Relaxed structures: I4/mmm In(001) on Pa-3 PdSb2(100)

4 cells of In(001) on 1 of PdSb2(100), with [010] along [010]; the film is strained by −1.8% and −1.8% in the plane and +4.1% along its normal. The learned potential PET-MAD placed the film on the substrate, for up to three pairs of terminations. DFT then relaxed up to 6 Å on each side of the interface, with the rest of the substrate held and the rest of the film rigid, and the same atoms of each slab alone.

The slab of Pa-3 PdSb2(100) alone (8 Pd and 16 Sb atoms), relaxed in r2SCAN+rVV10:
24
Lattice="6.4948 0 0 0 6.4948 0 0 0 25.6" pbc="T T F"
Sb 5.55 1.539 7.279
Sb 4.185 4.782 7.276
Pd 3.288 0.562 8.241
Pd 6.447 3.813 8.248
Sb 2.402 2.986 8.648
Sb 0.84 6.236 8.648
Sb 4.138 5.631 10.348
Sb 5.604 2.385 10.353
Pd 0.025 0.019 11.194
Pd 3.223 3.265 11.192
Sb 2.426 0.821 11.988
Sb 0.821 4.068 11.988
Sb 5.696 0.82 13.641
Sb 4.046 4.067 13.64
Pd 3.272 0.02 14.403
Pd 6.47 3.268 14.403
Sb 2.387 2.381 15.221
Sb 0.86 5.629 15.222
Sb 5.691 2.907 16.937
Sb 4.051 6.154 16.936
Pd 0.009 0.471 17.383
Pd 3.237 3.718 17.383
Sb 2.281 1.462 18.278
Sb 0.966 4.709 18.279

The strained slab of I4/mmm In(001) alone (20 In atoms), relaxed in r2SCAN+rVV10:
20
Lattice="6.4948 0 0 0 6.4948 0 0 0 23.04" pbc="T T F"
In 0.032 2.656 6.61
In 3.279 2.656 6.61
In 0.032 5.904 6.61
In 3.279 5.904 6.61
In 1.656 1.033 9.06
In 4.903 1.033 9.06
In 1.656 4.28 9.06
In 4.903 4.28 9.06
In 0.033 2.659 11.519
In 3.281 2.659 11.519
In 0.033 5.906 11.519
In 3.281 5.906 11.519
In 1.657 1.026 13.93
In 4.904 1.026 13.93
In 1.657 4.274 13.93
In 4.904 4.274 13.93
In 0.033 2.654 16.352
In 3.28 2.654 16.352
In 0.033 5.901 16.352
In 3.28 5.901 16.352
